Relaxed crystal structures

AcCo2Al9 (P6/mmm), relaxed in r2SCAN:
{"group": "P6/mmm", "cell": {"a": 7.815, "c": 3.938}, "sites": [["Ac", "1a", 0, 0, 0], ["Co", "2c", "1/3", "2/3", 0], ["Al", "3f", 0.5, 0, 0], ["Al", "6m", 0.2151, 0.4302, 0.5]]}

La5Co12Al54 (P6/mmm), relaxed in r2SCAN:
{"group": "P6/mmm", "cell": {"a": 13.478, "c": 7.788}, "sites": [["La", "1b", 0, 0, 0.5], ["La", "2c", "1/3", "2/3", 0], ["La", "2d", "1/3", "2/3", 0.5], ["Co", "6j", 0.3336, 0, 0], ["Co", "6k", 0.3341, 0, 0.5], ["Al", "3f", 0.5, 0, 0], ["Al", "3g", 0.5, 0, 0.5], ["Al", "6l", 0.1665, 0.333, 0], ["Al", "6m", 0.1643, 0.3286, 0.5], ["Al", "12n", 0.2117, 0, 0.2468], ["Al", "24r", 0.5478, 0.6671, 0.2509]]}

LaCo2Al9 (P6/mmm), relaxed in PBEsol:
{"group": "P6/mmm", "cell": {"a": 7.782, "c": 3.866}, "sites": [["La", "1a", 0, 0, 0], ["Co", "2c", "1/3", "2/3", 0], ["Al", "3f", 0.5, 0, 0], ["Al", "6m", 0.2122, 0.4244, 0.5]]}

LaCo2Al9 (I41/amd), relaxed in r2SCAN:
{"group": "I4_1/amd", "origin": 2, "cell": {"a": 10.519, "c": 6.892}, "sites": [["La", "4a", 0, 0.75, 0.125], ["Co", "8d", 0, 0, 0.5], ["Al", "4b", 0, 0.25, 0.375], ["Al", "32i", 0.1231, 0.0511, 0.1943]]}

LaCo2Al9 (P6/mmm), relaxed in r2SCAN:
{"group": "P6/mmm", "cell": {"a": 8.121, "c": 3.882}, "sites": [["La", "1b", 0, 0, 0.5], ["Co", "2c", "1/3", "2/3", 0], ["Al", "3f", 0.5, 0, 0], ["Al", "6m", 0.2223, 0.4446, 0.5]]}
